Li5MoNAs2 (P4/mmm)

Li5MoNAs2 was derived from Li5TiNAs2 (P4/mmm; itself a randomly generated crystal) by replacing Ti by Mo.

Method
The geometry is from PBEsol (Quantum ESPRESSO, 90 Ry cutoff) under symmetry constraints. Values from the machine-learned potential MACE-MPA-0 and LDA (VASP) follow a separate relaxation.

Computing times, on virtual CPUs of a shared server
Method | k-points | One run
PBEsol (Quantum ESPRESSO) | 6×6×8 | 2.8 min on 8 CPUs
LDA (VASP) | 6×6×8 | not given
r2SCAN (VASP) | 6×6×8 | not given
MACE-MPA-0 | n/a | under 1 s on 1 CPU
One run is the wall time to compute the 9-atom cell from scratch, at fixed geometry with those k-points, plus any analysis of its bands, orbitals and charges, which differs between methods.

The density of states is a broadened average over interpolated bands, and can be 20% or more from the value at the Fermi level itself.

Structure
The crystal is tetragonal (P4/mmm). Its primitive cell in fractional coordinates:
a, b, c = 5.473, 5.473, 3.959 Å; α, β, γ = 90°, 90°, 90°
Li 0.5 0.5 0
Li 0.2487 0.7513 0.5
Li 0.2487 0.2487 0.5
Li 0.7513 0.2487 0.5
Li 0.7513 0.7513 0.5
N 0 0 0.5
Mo 0 0 0
As 0.5 0 0
As 0 0.5 0

Properties
Formation energy (eV/atom): PBEsol gives −0.518, MACE-MPA-0 gives −0.458, LDA gives −0.603
Volume per atom (Å³): PBEsol gives 13.18, MACE-MPA-0 gives 13.91, LDA gives 12.85
Bulk modulus (GPa): MACE-MPA-0 gives 61
Density of states at E_F (states/eV per atom): PBEsol gives 0.37, LDA gives 0.36

It has no band gap in PBEsol, and the states at the Fermi level are mainly Mo d and As p.

Stability
At 0 K, MACE-MPA-0 finds it unstable, with imaginary vibration at the zone centre (down to 162i cm⁻¹).